Relaxed point defects in SrSiAlN3 (Cc)

Each is one defect in a periodic cell, named by the atoms that it adds and removes. Nearby atoms may have rearranged, and its site needn't be the most stable one. Unless it was free, the lattice is the bulk crystal's, which may come from another functional.

One N vacancy (Al12N35Si12Sr12, charge +3), loosely relaxed in r2SCAN:
71
Lattice="9.8647 0 0.0173 4.9324 -8.6437 0.0087 0.0359 0 -10.3156" pbc="T T T"
N 9.829 -7.418 -10.273
N 9.841 -1.709 -10.296
N 4.912 -4.586 -10.25
N 7.197 -6.542 -9.642
N 2.317 -3.643 -9.633
N 7.271 -0.737 -9.628
N 12.642 -6.404 -9.486
N 7.644 -3.5 -9.487
N 2.735 -0.634 -9.508
Al 7.047 -6.565 -7.857
Si 12.715 -6.505 -7.81
Si 8.144 -3.712 -7.805
Al 11.631 -3.711 -7.841
Si 3.218 -0.862 -7.822
Al 6.744 -0.891 -7.847
Sr 9.861 -6.9 -7.712
N 9.824 -4.054 -7.709
Sr 4.941 -3.765 -7.721
Sr 9.887 -1.184 -7.732
N 4.915 -1.075 -7.714
N 2.359 -2.14 -7.061
N 12.329 -7.912 -7.009
N 7.226 -4.987 -7.047
N 7.587 -8.025 -6.907
N 12.579 -5.101 -6.908
N 7.632 -2.26 -6.913
Al 1.791 -2.016 -5.259
Si 8.138 -7.792 -5.178
Al 11.654 -7.78 -5.186
N 9.83 -7.476 -5.195
Si 3.215 -4.91 -5.181
Al 6.709 -4.893 -5.229
N 4.891 -4.643 -5.206
Si 8.144 -2.031 -5.207
N 9.831 -1.714 -5.176
Sr 4.941 -7.604 -5.052
Sr 9.866 -4.671 -5.116
Sr 4.951 -1.786 -5.124
N 7.26 -6.505 -4.463
N 2.328 -3.63 -4.476
N 7.271 -0.743 -4.463
N 12.571 -6.382 -4.319
N 7.629 -3.503 -4.332
N 2.705 -0.623 -4.343
Al 6.717 -6.637 -2.665
Al 11.649 -3.766 -2.657
Al 6.717 -0.874 -2.666
N 4.887 -6.976 -2.584
Sr 9.851 -6.839 -2.568
Si 13.064 -6.621 -2.618
N 9.821 -4.052 -2.569
Sr 4.946 -3.939 -2.59
Si 8.131 -3.748 -2.629
N 4.894 -1.161 -2.575
Sr 9.874 -1.176 -2.597
Si 3.207 -0.864 -2.64
N 12.174 -7.893 -1.874
N 7.241 -5.027 -1.875
N 2.333 -2.153 -1.896
N 7.624 -8.033 -1.751
N 7.62 -2.272 -1.752
N 12.591 -5.146 -1.737
Sr 4.902 -7.663 -0.153
Si 8.122 -7.817 -0.072
Al 11.597 -7.801 -0.112
Si 3.211 -4.869 -0.076
Al 6.675 -4.875 -0.097
Al 1.76 -2.017 -0.118
Si 8.119 -2.026 -0.065
Sr 4.925 -1.813 -0.053
Sr 9.833 -4.652 -0.025

One N vacancy (Al12N35Si12Sr12, charge -3), loosely relaxed in r2SCAN:
71
Lattice="9.8647 0 0.0173 4.9324 -8.6437 0.0087 0.0359 0 -10.3156" pbc="T T T"
Al 11.663 -7.511 -10.29
N 9.862 -1.725 -10.297
Sr 4.776 -7.44 -10.186
N 7.196 -6.51 -9.649
N 2.321 -3.723 -9.636
N 7.318 -0.694 -9.614
N 7.702 -3.497 -9.491
N 2.701 -0.657 -9.496
Sr 4.816 -4.142 -7.877
Al 6.744 -6.67 -7.812
Si 13.075 -6.665 -7.845
Al 11.638 -3.8 -7.826
Si 8.146 -3.746 -7.788
Si 3.244 -0.877 -7.815
Al 6.763 -0.865 -7.806
Sr 9.99 -6.856 -7.716
N 9.82 -4.085 -7.689
N 4.928 -1.209 -7.724
Sr 9.882 -1.05 -7.75
N 4.97 -7.04 -7.569
N 7.235 -5.018 -7.067
N 2.311 -2.139 -7.081
N 7.733 -8.036 -6.934
N 12.286 -7.993 -6.885
N 12.484 -5.18 -6.851
N 7.679 -2.272 -6.904
Al 6.676 -4.904 -5.282
Al 1.764 -1.995 -5.285
Si 8.148 -7.79 -5.218
Al 11.643 -7.795 -5.178
Sr 4.843 -7.579 -5.154
Si 3.175 -4.91 -5.217
Sr 9.886 -4.723 -5.153
N 4.864 -4.575 -5.161
Si 8.147 -2.027 -5.204
Sr 4.945 -1.867 -5.198
N 9.824 -7.448 -5.092
N 9.822 -1.672 -5.116
N 7.211 -6.527 -4.498
N 2.281 -3.6 -4.525
N 7.65 -3.525 -4.352
N 7.226 -0.791 -4.428
N 2.728 -0.634 -4.37
N 12.559 -6.382 -4.311
Al 6.683 -6.632 -2.679
Al 11.65 -3.709 -2.708
Si 3.202 -0.85 -2.657
N 4.879 -6.952 -2.561
Si 13.063 -6.57 -2.597
N 9.835 -4.049 -2.583
Sr 4.951 -3.897 -2.566
Si 8.158 -3.731 -2.644
N 4.879 -1.171 -2.588
Al 6.699 -0.845 -2.64
Sr 9.865 -6.827 -2.508
Sr 9.872 -0.994 -2.5
N 12.133 -7.858 -1.882
N 7.297 -5.032 -1.916
N 12.666 -5.01 -1.913
N 2.282 -2.102 -1.915
N 7.609 -8.024 -1.791
N 7.65 -2.248 -1.756
Si 8.048 -7.808 -0.06
Si 3.261 -5.037 -0.099
Al 6.704 -4.845 -0.128
N 4.96 -4.332 -0.143
Al 1.775 -2.074 -0.094
N 9.723 -7.542 0.002
Sr 9.883 -4.722 0.009
Si 8.141 -2.011 -0.039
Sr 4.98 -1.686 0.005

One N vacancy (Al12N35Si12Sr12, charge -1), loosely relaxed in r2SCAN:
71
Lattice="9.8647 0 0.0173 4.9324 -8.6437 0.0087 0.0359 0 -10.3156" pbc="T T T"
N 9.885 -7.373 -10.257
Sr 5.058 -1.735 -10.295
N 9.879 -1.722 -10.285
Al 11.783 -7.557 -10.221
N 2.316 -3.735 -9.673
N 7.249 -6.503 -9.643
N 7.351 -0.688 -9.566
N 7.655 -3.475 -9.477
N 2.792 -0.633 -9.538
Al 6.683 -6.651 -7.854
N 4.829 -6.93 -7.81
Si 12.922 -6.779 -7.781
Sr 4.83 -4.071 -7.803
Si 8.117 -3.758 -7.776
Al 11.618 -3.806 -7.849
Si 3.221 -0.871 -7.822
Al 6.741 -0.899 -7.77
Sr 9.911 -6.875 -7.665
N 9.796 -4.1 -7.71
N 4.909 -1.187 -7.707
Sr 9.826 -1.067 -7.737
N 7.191 -5.029 -7.069
N 2.292 -2.15 -7.12
N 7.627 -8.038 -6.927
N 12.491 -5.213 -6.9
N 7.638 -2.302 -6.872
N 12.311 -8.08 -6.803
Al 6.673 -4.895 -5.27
Al 1.759 -1.998 -5.307
Si 8.124 -7.796 -5.21
Sr 4.869 -7.555 -5.199
Si 3.163 -4.923 -5.233
Sr 9.852 -4.713 -5.151
N 4.851 -4.587 -5.172
Si 8.134 -2.027 -5.182
Sr 4.95 -1.831 -5.154
Al 11.63 -7.823 -5.134
N 9.809 -7.477 -5.102
N 9.812 -1.673 -5.139
N 2.258 -3.618 -4.56
N 7.221 -6.512 -4.496
N 7.24 -0.791 -4.369
N 2.719 -0.638 -4.356
N 12.554 -6.398 -4.32
N 7.63 -3.522 -4.327
Al 6.722 -6.63 -2.685
Al 11.642 -3.694 -2.737
N 4.908 -6.958 -2.599
Si 13.093 -6.589 -2.631
N 9.83 -4.036 -2.576
Sr 4.984 -3.904 -2.591
Si 8.15 -3.727 -2.63
Sr 9.863 -1.045 -2.565
Si 3.219 -0.838 -2.641
Al 6.716 -0.837 -2.591
Sr 9.918 -6.808 -2.518
N 4.896 -1.165 -2.542
N 12.663 -5.019 -1.956
N 7.283 -5.02 -1.892
N 2.288 -2.098 -1.926
N 7.689 -7.99 -1.769
N 12.193 -7.843 -1.815
N 7.646 -2.249 -1.72
Si 3.24 -4.966 -0.239
Si 8.161 -7.756 -0.053
Al 6.703 -4.862 -0.109
N 4.918 -4.449 -0.077
Al 1.798 -2.045 -0.108
Sr 4.887 -7.517 -0.015
Sr 9.821 -4.651 0.015
Si 8.155 -2 -0.024

One N vacancy (Al12N35Si12Sr12, charge +2, atomic moments summing to 0.4 μB), loosely relaxed in r2SCAN:
71
Lattice="9.8647 0 0.0173 4.9324 -8.6437 0.0087 0.0359 0 -10.3156" pbc="T T T"
N 9.831 -7.426 -10.281
N 4.908 -4.579 -10.264
N 7.207 -6.534 -9.644
N 2.315 -3.639 -9.636
N 7.268 -0.742 -9.629
N 12.621 -6.398 -9.489
N 7.651 -3.501 -9.492
N 2.733 -0.632 -9.506
Al 6.946 -6.587 -7.852
Si 12.884 -6.547 -7.799
Si 8.147 -3.724 -7.803
Al 11.64 -3.73 -7.835
Si 3.223 -0.858 -7.816
Al 6.74 -0.884 -7.841
Sr 9.899 -6.869 -7.72
N 9.828 -4.056 -7.709
Sr 4.939 -3.807 -7.725
Sr 9.882 -1.167 -7.736
N 4.914 -1.108 -7.717
N 7.227 -4.993 -7.051
N 2.352 -2.139 -7.062
N 12.295 -7.918 -7.009
N 7.604 -8.026 -6.91
N 12.574 -5.118 -6.902
N 7.635 -2.265 -6.916
Al 1.786 -2.011 -5.262
Si 8.14 -7.789 -5.192
Al 11.652 -7.777 -5.202
N 9.829 -7.471 -5.181
Si 3.21 -4.906 -5.193
Al 6.707 -4.891 -5.237
N 4.889 -4.617 -5.186
Si 8.14 -2.027 -5.212
N 9.827 -1.706 -5.172
Sr 4.936 -7.591 -5.076
Sr 9.867 -4.682 -5.126
Sr 4.946 -1.786 -5.133
N 7.254 -6.506 -4.467
N 2.317 -3.627 -4.478
N 7.262 -0.745 -4.462
N 12.573 -6.382 -4.32
N 7.634 -3.503 -4.337
N 2.709 -0.622 -4.346
Al 6.714 -6.639 -2.667
Al 11.646 -3.765 -2.659
Al 6.713 -0.872 -2.665
N 4.888 -6.973 -2.574
Sr 9.854 -6.839 -2.57
Si 13.067 -6.623 -2.621
N 9.818 -4.055 -2.565
Sr 4.937 -3.943 -2.588
Si 8.129 -3.747 -2.633
N 4.891 -1.169 -2.572
Sr 9.872 -1.143 -2.599
Si 3.206 -0.862 -2.642
N 12.172 -7.893 -1.873
N 7.235 -5.023 -1.881
N 2.322 -2.147 -1.9
N 7.629 -8.031 -1.752
N 7.627 -2.269 -1.755
N 12.586 -5.147 -1.741
Si 8.121 -7.806 -0.064
Al 11.604 -7.789 -0.1
Sr 4.902 -7.635 -0.1
Si 3.201 -4.882 -0.069
Al 6.676 -4.879 -0.096
Al 1.761 -2.015 -0.115
Si 8.12 -2.025 -0.063
Sr 9.84 -4.667 -0.013
Sr 4.923 -1.806 -0.032
N 9.806 -1.703 0.012

One N vacancy (Al12N35Si12Sr12, charge -2, atomic moments summing to 0.4 μB), loosely relaxed in r2SCAN:
71
Lattice="9.8647 0 0.0173 4.9324 -8.6437 0.0087 0.0359 0 -10.3156" pbc="T T T"
Sr 4.87 -7.484 -10.27
N 9.809 -7.503 -10.281
Sr 5.042 -1.689 -10.303
N 9.87 -1.73 -10.292
Al 11.721 -7.482 -10.239
N 2.327 -3.728 -9.655
N 7.227 -6.507 -9.642
N 7.346 -0.669 -9.586
N 7.663 -3.476 -9.478
N 2.73 -0.65 -9.51
Al 6.714 -6.66 -7.831
Si 12.985 -6.741 -7.818
Sr 4.82 -4.104 -7.848
Al 11.626 -3.807 -7.84
Si 8.127 -3.749 -7.78
Si 3.229 -0.877 -7.816
Al 6.751 -0.882 -7.789
N 4.898 -6.977 -7.698
Sr 9.945 -6.863 -7.697
N 9.805 -4.086 -7.701
N 4.917 -1.2 -7.717
Sr 9.852 -1.065 -7.746
N 7.214 -5.024 -7.066
N 2.303 -2.151 -7.099
N 7.674 -8.04 -6.926
N 12.495 -5.201 -6.886
N 7.653 -2.286 -6.883
N 12.298 -8.042 -6.84
Al 6.675 -4.896 -5.275
Al 1.761 -1.999 -5.297
Si 8.138 -7.794 -5.213
Al 11.637 -7.81 -5.153
Sr 4.862 -7.565 -5.189
Si 3.171 -4.919 -5.23
Sr 9.863 -4.72 -5.15
N 4.858 -4.577 -5.171
Si 8.14 -2.024 -5.19
Sr 4.952 -1.845 -5.175
N 9.818 -7.462 -5.097
N 9.817 -1.671 -5.129
N 7.22 -6.517 -4.499
N 2.266 -3.614 -4.548
N 7.237 -0.788 -4.39
N 2.723 -0.637 -4.363
N 12.562 -6.393 -4.321
N 7.639 -3.52 -4.336
Al 6.706 -6.629 -2.685
Al 11.649 -3.703 -2.727
N 4.899 -6.958 -2.589
Si 13.085 -6.58 -2.622
N 9.835 -4.04 -2.58
Sr 4.975 -3.894 -2.57
Si 8.155 -3.727 -2.633
N 4.89 -1.161 -2.565
Si 3.211 -0.844 -2.649
Al 6.711 -0.832 -2.607
Sr 9.897 -6.821 -2.494
Sr 9.871 -1.023 -2.535
N 7.293 -5.026 -1.9
N 12.678 -5.012 -1.947
N 2.289 -2.103 -1.922
N 7.642 -8.01 -1.78
N 12.174 -7.842 -1.835
N 7.646 -2.247 -1.733
Si 3.23 -5.009 -0.19
Si 8.094 -7.793 -0.054
Al 6.702 -4.855 -0.116
N 4.929 -4.415 -0.107
Al 1.787 -2.065 -0.102
Sr 9.852 -4.693 0.011
Si 8.145 -1.997 -0.027

One N vacancy (Al12N35Si12Sr12, charge -4, atomic moments summing to 0.4 μB), loosely relaxed in r2SCAN:
71
Lattice="9.8647 0 0.0173 4.9324 -8.6437 0.0087 0.0359 0 -10.3156" pbc="T T T"
Sr 4.888 -7.439 -10.251
Sr 9.949 -4.73 -10.28
Sr 4.973 -1.736 -10.287
Al 11.765 -7.51 -10.222
N 7.269 -6.492 -9.632
N 2.345 -3.653 -9.639
N 7.222 -0.794 -9.627
N 7.723 -3.528 -9.492
N 2.695 -0.624 -9.493
Si 13.038 -6.68 -7.988
Sr 4.788 -4.206 -7.876
Al 6.752 -6.66 -7.814
Al 11.639 -3.803 -7.831
Si 8.146 -3.742 -7.785
Sr 9.828 -1.005 -7.769
Si 3.221 -0.868 -7.805
Al 6.732 -0.873 -7.813
Sr 9.991 -6.823 -7.722
N 9.817 -4.057 -7.673
N 4.899 -1.214 -7.703
N 4.969 -6.998 -7.611
N 7.245 -5.016 -7.057
N 2.272 -2.119 -7.082
N 7.723 -8.026 -6.924
N 12.283 -7.99 -6.91
N 7.665 -2.27 -6.902
N 12.47 -5.171 -6.827
Al 6.676 -4.896 -5.282
Al 1.746 -1.982 -5.287
Si 8.151 -7.783 -5.216
Al 11.643 -7.795 -5.196
Sr 4.832 -7.54 -5.203
Si 3.163 -4.903 -5.209
Sr 9.898 -4.728 -5.155
Si 8.135 -2.023 -5.207
Sr 4.931 -1.888 -5.202
N 9.824 -7.441 -5.084
N 4.861 -4.58 -5.139
N 9.806 -1.651 -5.108
N 7.21 -6.52 -4.507
N 2.282 -3.579 -4.512
N 7.659 -3.529 -4.354
N 7.198 -0.799 -4.433
N 2.728 -0.626 -4.368
N 12.549 -6.383 -4.303
Al 6.702 -6.634 -2.692
Al 11.655 -3.704 -2.694
Si 3.202 -0.841 -2.655
N 4.894 -6.945 -2.593
Si 13.072 -6.575 -2.592
N 9.841 -4.058 -2.584
Si 8.165 -3.741 -2.646
N 4.874 -1.189 -2.579
Al 6.695 -0.858 -2.634
Sr 9.925 -6.828 -2.477
Sr 4.954 -3.922 -2.541
Sr 9.841 -0.981 -2.511
N 12.17 -7.883 -1.881
N 7.299 -5.038 -1.919
N 12.662 -5.017 -1.902
N 2.258 -2.077 -1.918
N 7.642 -8.007 -1.787
N 7.652 -2.267 -1.767
Si 8.105 -7.793 -0.052
Al 6.721 -4.855 -0.122
N 4.957 -4.41 -0.132
Al 1.756 -2.034 -0.094
N 9.782 -7.559 0.004
Si 3.213 -5.078 -0.029
Si 8.119 -2.032 -0.041
N 9.803 -1.701 0.011

One Al vacancy (Al11N36Si12Sr12, charge -3), loosely relaxed in r2SCAN:
71
Lattice="9.8647 0 0.0173 4.9324 -8.6437 0.0087 0.0359 0 -10.3156" pbc="T T T"
Sr 9.919 -4.7 -10.276
N 9.85 -1.639 -10.291
Sr 4.935 -1.922 -10.202
Sr 5.058 -7.483 -10.095
N 7.334 -6.433 -9.766
N 2.365 -3.603 -9.681
N 7.223 -0.732 -9.651
N 12.522 -6.336 -9.543
N 7.671 -3.467 -9.497
N 2.736 -0.611 -9.469
Al 6.642 -0.825 -7.855
Sr 9.255 -6.682 -7.776
Si 12.843 -6.668 -7.791
Sr 5.272 -4.72 -7.797
N 9.915 -3.943 -7.808
Al 11.74 -3.749 -7.848
Si 8.235 -3.609 -7.765
N 4.576 -7.166 -7.672
N 4.895 -1.387 -7.745
Sr 10.025 -1.029 -7.713
Si 3.241 -0.92 -7.73
N 11.725 -7.771 -7.132
N 2.317 -2.185 -7.019
N 12.58 -5.125 -6.909
N 7.553 -4.858 -6.858
N 7.762 -2.085 -6.945
N 7.686 -8.226 -6.747
Al 11.548 -7.729 -5.28
Sr 5.058 -7.517 -5.263
Si 3.239 -4.918 -5.255
Sr 4.924 -1.924 -5.265
Al 6.804 -4.884 -5.206
Sr 9.884 -4.663 -5.234
N 4.944 -4.643 -5.174
Al 1.8 -1.997 -5.238
Si 8.164 -1.946 -5.22
Si 8.146 -7.84 -5.146
N 9.851 -1.663 -5.074
N 9.784 -7.393 -4.988
N 2.38 -3.626 -4.468
N 7.2 -0.708 -4.512
N 7.248 -6.528 -4.418
N 12.609 -6.397 -4.37
N 7.655 -3.424 -4.326
N 2.732 -0.672 -4.267
Si 8.161 -3.683 -2.654
Al 11.642 -3.745 -2.674
Al 6.688 -0.864 -2.694
Sr 9.827 -6.77 -2.553
Al 6.697 -6.637 -2.644
Si 13.068 -6.633 -2.65
N 9.831 -4.066 -2.574
Sr 4.921 -3.962 -2.611
Si 3.237 -0.896 -2.612
N 4.88 -6.953 -2.538
N 4.902 -1.276 -2.531
Sr 9.908 -0.969 -2.532
N 7.224 -4.955 -1.963
N 12.115 -7.874 -1.924
N 2.297 -2.144 -1.879
N 7.646 -8.052 -1.769
N 12.57 -5.137 -1.79
N 7.695 -2.211 -1.772
Al 6.743 -4.87 -0.153
Si 8.12 -7.771 -0.066
Al 11.597 -7.765 -0.098
Si 3.192 -4.903 -0.101
N 4.888 -4.614 -0.061
Al 1.764 -1.981 -0.09
Si 8.132 -1.978 -0.05
N 9.801 -7.461 0.004

One Al vacancy (Al11N36Si12Sr12, charge -2, atomic moments summing to 0.7 μB), loosely relaxed in r2SCAN:
71
Lattice="9.8647 0 0.0173 4.9324 -8.6437 0.0087 0.0359 0 -10.3156" pbc="T T T"
Sr 9.912 -4.686 -10.288
N 9.848 -1.648 -10.297
Sr 5.011 -7.528 -10.169
Sr 4.917 -1.914 -10.21
N 7.263 -6.459 -9.741
N 2.36 -3.595 -9.684
N 7.227 -0.721 -9.656
N 12.504 -6.315 -9.543
N 7.66 -3.466 -9.484
N 2.729 -0.611 -9.463
Al 11.733 -3.728 -7.857
Al 6.668 -0.854 -7.865
Sr 9.222 -6.661 -7.783
Si 12.801 -6.589 -7.826
Sr 5.295 -4.692 -7.802
N 9.91 -3.929 -7.805
Si 8.227 -3.622 -7.758
N 4.503 -7.221 -7.653
N 4.904 -1.308 -7.74
Sr 10.027 -1.065 -7.715
Si 3.235 -0.898 -7.728
N 11.871 -7.815 -7.089
N 2.338 -2.182 -7.02
N 12.577 -5.108 -6.917
N 7.541 -4.873 -6.863
N 7.757 -2.098 -6.94
N 7.65 -8.209 -6.752
Si 3.252 -4.916 -5.253
Sr 4.938 -1.918 -5.263
Si 8.15 -7.842 -5.162
Al 11.587 -7.738 -5.235
Sr 5.059 -7.543 -5.207
Al 6.823 -4.891 -5.198
N 4.959 -4.663 -5.197
Sr 9.886 -4.659 -5.232
Al 1.819 -1.999 -5.238
Si 8.174 -1.956 -5.217
N 9.809 -7.401 -5.06
N 9.864 -1.679 -5.089
N 2.391 -3.631 -4.474
N 7.229 -0.712 -4.493
N 7.269 -6.536 -4.405
N 12.619 -6.39 -4.365
N 7.656 -3.427 -4.321
N 2.744 -0.664 -4.273
Al 11.646 -3.748 -2.681
Al 6.692 -0.866 -2.684
Sr 9.813 -6.78 -2.561
Al 6.702 -6.642 -2.631
Si 13.067 -6.629 -2.643
N 9.832 -4.06 -2.581
Sr 4.935 -3.944 -2.613
Si 8.157 -3.689 -2.649
Si 3.232 -0.893 -2.611
N 4.88 -6.961 -2.541
N 4.901 -1.252 -2.533
Sr 9.906 -1.005 -2.549
N 12.117 -7.87 -1.915
N 7.23 -4.964 -1.95
N 2.298 -2.148 -1.885
N 7.638 -8.056 -1.758
N 12.581 -5.13 -1.79
N 7.684 -2.218 -1.764
Si 8.096 -7.767 -0.055
Al 11.576 -7.758 -0.103
Si 3.192 -4.88 -0.11
Al 6.739 -4.88 -0.147
Al 1.766 -1.976 -0.098
Si 8.128 -1.982 -0.051
N 9.781 -7.441 0.014
N 4.886 -4.614 -0.049

One Si vacancy (Al12N36Si11Sr12, charge -4), loosely relaxed in r2SCAN:
71
Lattice="9.8647 0 0.0173 4.9324 -8.6437 0.0087 0.0359 0 -10.3156" pbc="T T T"
Sr 9.876 -4.715 -10.244
Sr 4.95 -1.972 -10.19
Sr 4.892 -7.489 -10.101
N 7.356 -6.45 -9.71
N 12.518 -6.308 -9.677
N 2.34 -3.555 -9.648
N 7.23 -0.758 -9.611
N 7.638 -3.493 -9.527
N 2.796 -0.58 -9.539
Al 7.024 -6.72 -7.851
Sr 4.567 -4.905 -7.809
N 9.784 -3.961 -7.789
Si 8.092 -3.737 -7.803
Al 11.597 -3.583 -7.793
N 4.892 -1.441 -7.763
Al 6.681 -0.957 -7.76
Si 3.301 -0.82 -7.821
N 5.321 -7.244 -7.71
Sr 10.618 -6.688 -7.743
Sr 9.691 -0.995 -7.71
N 7.254 -5.027 -7.08
N 2.179 -1.913 -7.078
N 8.126 -7.938 -6.97
N 7.623 -2.33 -6.859
N 12.22 -8.177 -6.825
N 12.207 -4.908 -6.677
Sr 4.763 -7.494 -5.359
Al 6.673 -4.917 -5.321
Sr 4.943 -1.954 -5.286
Al 1.764 -1.916 -5.252
Al 11.64 -7.843 -5.158
Si 8.256 -7.738 -5.227
Si 3.094 -4.838 -5.181
N 4.831 -4.645 -5.193
Sr 9.905 -4.649 -5.231
Si 8.114 -2.035 -5.185
N 9.798 -1.702 -5.074
N 9.884 -7.349 -4.936
N 7.199 -6.534 -4.541
N 2.385 -3.476 -4.378
N 7.226 -0.82 -4.354
N 2.797 -0.591 -4.386
N 12.525 -6.345 -4.28
N 7.605 -3.539 -4.34
Al 6.699 -6.644 -2.725
Si 3.216 -0.835 -2.662
N 4.878 -6.923 -2.561
Si 13.063 -6.593 -2.627
Sr 4.916 -3.972 -2.632
N 9.798 -4.047 -2.557
Si 8.119 -3.735 -2.649
Al 11.599 -3.649 -2.648
Al 6.643 -0.901 -2.622
Sr 9.763 -0.94 -2.556
Sr 9.922 -6.711 -2.534
N 4.858 -1.288 -2.512
N 12.169 -7.905 -1.912
N 7.212 -5.011 -1.939
N 2.195 -2.016 -1.907
N 7.716 -7.968 -1.815
N 12.554 -5.058 -1.836
N 7.627 -2.268 -1.746
Si 8.186 -7.759 -0.087
Al 11.653 -7.762 -0.106
Si 3.127 -4.891 -0.137
Al 6.679 -4.883 -0.133
N 4.851 -4.597 -0.085
Al 1.739 -1.927 -0.092
N 9.85 -7.433 0.006
Si 8.107 -2.013 -0.048
N 9.781 -1.643 0.018

One Si vacancy (Al12N36Si11Sr12, charge -3, atomic moments summing to 0.7 μB), loosely relaxed in r2SCAN:
71
Lattice="9.8647 0 0.0173 4.9324 -8.6437 0.0087 0.0359 0 -10.3156" pbc="T T T"
Sr 9.879 -4.705 -10.267
Sr 4.941 -1.962 -10.209
Sr 4.869 -7.513 -10.105
N 7.33 -6.454 -9.695
N 12.508 -6.316 -9.654
N 2.335 -3.57 -9.632
N 7.249 -0.736 -9.626
N 7.633 -3.473 -9.534
N 2.787 -0.585 -9.526
Al 6.965 -6.718 -7.847
Sr 4.534 -4.917 -7.81
N 9.778 -4.004 -7.787
Si 8.09 -3.741 -7.816
Al 11.6 -3.642 -7.783
N 4.926 -1.311 -7.757
Al 6.712 -0.986 -7.83
Si 3.293 -0.806 -7.814
N 5.257 -7.242 -7.695
Sr 10.47 -6.745 -7.734
Sr 9.78 -1.026 -7.713
N 7.227 -5.017 -7.09
N 2.246 -1.976 -7.063
N 8.057 -7.935 -6.96
N 7.646 -2.303 -6.883
N 12.332 -8.23 -6.771
N 12.181 -4.996 -6.666
Sr 4.827 -7.514 -5.3
Al 6.675 -4.901 -5.318
Sr 4.925 -1.962 -5.298
Si 8.247 -7.733 -5.229
Si 3.099 -4.849 -5.184
N 4.832 -4.651 -5.204
Sr 9.905 -4.641 -5.217
Si 8.128 -2.03 -5.201
Al 1.78 -1.934 -5.244
Al 11.653 -7.76 -5.102
N 9.811 -1.707 -5.084
N 9.894 -7.345 -5.001
N 7.23 -6.509 -4.522
N 2.395 -3.49 -4.379
N 7.21 -0.79 -4.429
N 2.783 -0.578 -4.384
N 12.552 -6.336 -4.26
N 7.605 -3.512 -4.35
Al 6.696 -6.629 -2.708
Si 8.118 -3.725 -2.653
Al 6.648 -0.89 -2.657
Si 3.213 -0.83 -2.66
Si 13.063 -6.592 -2.604
Sr 4.911 -3.952 -2.626
N 9.798 -4.038 -2.57
Al 11.608 -3.66 -2.649
N 4.878 -6.921 -2.546
Sr 9.893 -6.718 -2.539
N 4.861 -1.261 -2.539
Sr 9.809 -0.948 -2.548
N 12.147 -7.902 -1.926
N 7.215 -4.996 -1.93
N 2.224 -2.034 -1.897
N 7.698 -7.971 -1.804
N 12.555 -5.06 -1.823
N 7.64 -2.243 -1.769
Si 8.169 -7.757 -0.08
Al 11.642 -7.744 -0.119
Si 3.122 -4.902 -0.125
Al 6.67 -4.876 -0.127
N 4.844 -4.592 -0.072
Si 8.119 -2.004 -0.065
Al 1.751 -1.945 -0.087
N 9.836 -7.43 0.013
N 9.793 -1.656 0.01

One interstitial N atom (Al12N37Si12Sr12, charge +1), loosely relaxed in r2SCAN:
73
Lattice="9.8647 0 0.0173 4.9324 -8.6437 0.0087 0.0359 0 -10.3156" pbc="T T T"
Sr 4.983 -7.514 -10.292
Sr 4.946 -1.836 -10.304
N 9.828 -2.304 -10.23
N 7.332 -6.512 -9.615
N 2.512 -3.641 -9.63
N 7.397 -0.747 -9.63
N 12.564 -6.401 -9.495
N 7.458 -3.493 -9.46
N 2.662 -0.636 -9.494
N 10.054 -2.506 -8.764
N 9.804 -3.899 -8.066
Al 11.687 -3.61 -7.892
Sr 9.901 -6.879 -7.756
Al 6.765 -6.575 -7.824
Si 13.067 -6.551 -7.788
Sr 4.92 -3.975 -7.784
Si 8.076 -3.657 -7.826
N 4.929 -1.091 -7.774
Al 6.767 -0.85 -7.839
Si 3.223 -0.836 -7.793
N 4.914 -6.749 -7.739
Sr 9.876 -0.686 -7.412
N 12.264 -7.887 -7.035
N 7.396 -5.004 -7.012
N 2.428 -2.121 -6.971
N 7.618 -8.005 -6.91
N 12.48 -5.098 -6.911
N 7.654 -2.234 -6.887
Al 6.732 -4.869 -5.253
Si 8.14 -7.772 -5.212
Al 11.656 -7.767 -5.25
N 9.83 -7.451 -5.18
Si 3.189 -4.882 -5.238
Sr 9.883 -4.657 -5.175
N 4.893 -4.603 -5.2
Al 1.806 -1.999 -5.217
Si 8.13 -2.021 -5.182
Sr 4.922 -1.81 -5.193
Sr 4.949 -7.409 -5.099
N 9.829 -1.714 -5.079
N 7.261 -6.488 -4.457
N 2.343 -3.611 -4.452
N 7.236 -0.742 -4.465
N 12.571 -6.369 -4.332
N 7.631 -3.495 -4.324
N 2.716 -0.599 -4.323
Al 6.723 -6.637 -2.66
Al 11.633 -3.762 -2.666
Al 6.7 -0.894 -2.675
N 4.888 -6.942 -2.57
Sr 9.866 -6.895 -2.626
Si 13.058 -6.625 -2.63
N 9.826 -4.127 -2.625
Sr 4.933 -3.987 -2.602
Si 8.158 -3.763 -2.649
N 4.879 -1.223 -2.559
Sr 9.865 -1.04 -2.592
Si 3.197 -0.872 -2.629
N 12.179 -7.918 -1.897
N 7.269 -5.023 -1.881
N 2.252 -2.125 -1.89
N 7.682 -2.266 -1.764
N 7.629 -8.033 -1.747
N 12.543 -5.158 -1.749
Si 8.132 -7.826 -0.054
Al 11.653 -7.816 -0.102
Si 3.222 -4.957 -0.088
Al 6.699 -4.935 -0.107
Sr 9.896 -4.885 -0.117
N 4.899 -4.729 -0.054
Al 1.809 -2.103 -0.065
Si 8.041 -2.134 -0.052
N 9.826 -7.581 0.005
